Relaxed structures: In0.5Al0.5As/Al0.6875Ga0.3125As0.5625Sb0.4375 on InP(001)

Each layer is strained to the substrate's lattice, and an alloy is one quasirandom cell.

A superlattice of the two layers (Al30As39Ga6In12Sb9), relaxed in r2SCAN:
96
Lattice="8.3226 0 0 0 8.3226 0 0 0 35.1226" pbc="T T T"
Al 4.181 4.074 0.619
Al 8.305 4.166 0.574
Al 4.205 0.086 0.668
In 8.277 8.314 0.654
As 2.072 4.141 1.917
As 6.25 4.232 2.002
As 2.187 0.024 2.051
As 6.131 8.254 2.177
Al 6.206 6.195 3.534
In 2.104 2.124 3.6
In 6.228 2.132 3.611
In 2.127 6.203 3.553
As 8.214 6.234 4.954
As 0.007 2.082 5.139
As 4.283 6.122 5.08
As 4.163 2.192 5.22
Al 4.196 4.198 6.62
In 8.286 4.213 6.631
In 4.2 8.28 6.615
In 8.282 8.265 6.625
As 2.192 4.282 8.039
As 6.126 4.169 8.157
As 2.083 8.211 8.155
As 6.237 8.321 8.274
In 2.12 2.121 9.558
Al 6.208 2.117 9.571
Al 2.118 6.206 9.556
Al 6.208 6.21 9.568
As 0.004 6.117 10.861
As 8.219 2.199 10.976
As 4.161 6.235 10.985
As 4.273 2.086 11.099
Al 4.192 4.197 12.418
Al 8.289 4.198 12.405
Al 4.187 8.285 12.401
In 8.299 8.284 12.363
As 2.078 4.17 13.714
As 6.242 4.285 13.833
As 2.175 8.317 13.794
As 6.148 8.199 13.872
In 2.107 2.106 15.335
In 6.216 2.077 15.295
In 2.098 6.22 15.359
Al 6.229 6.245 15.355
As 8.216 6.256 16.834
As 4.182 2.08 16.94
As 8.303 2.066 16.868
As 4.273 6.242 16.864
Al 8.296 0.007 18.234
Al 4.275 4.178 18.234
Al 8.219 4.155 18.176
Al 4.183 8.307 18.267
As 2.067 0.009 19.609
As 6.251 0.014 19.645
As 6.266 4.136 19.675
Sb 2.067 4.161 19.681
Ga 6.308 6.249 21.003
Al 6.241 2.06 21.075
Al 1.976 6.379 21.095
Al 2.087 1.953 21.152
As 4.192 2.028 22.525
As 8.298 2.033 22.466
Sb 4.184 6.266 22.545
As 8.277 6.286 22.486
Al 8.314 4.15 23.778
Ga 8.231 0.009 23.92
Ga 4.163 4.048 23.965
Ga 4.278 0.083 24.066
Sb 2.037 0.014 25.472
As 6.311 0.018 25.465
Sb 2.013 4.145 25.465
Sb 6.3 4.143 25.468
Al 6.349 6.364 26.946
Ga 6.353 1.972 26.957
Al 1.944 2.078 27.085
Al 1.96 6.244 27.065
Sb 4.2 2.035 28.481
As 8.268 2.046 28.508
Sb 4.194 6.297 28.486
As 8.275 6.283 28.512
Al 8.206 4.147 29.836
Al 8.306 0.023 29.959
Al 4.31 4.165 29.999
Al 4.162 0.006 30.157
As 2.015 0.039 31.439
As 6.296 0.02 31.439
Sb 2.053 4.135 31.359
As 6.304 4.14 31.412
Ga 6.341 6.235 32.77
Al 1.965 6.326 32.819
Al 2.07 2.013 32.946
Al 6.266 2.085 32.852
As 8.307 6.17 34.248
As 4.202 2.061 34.29
As 8.295 2.152 34.271
Sb 4.176 6.26 34.261
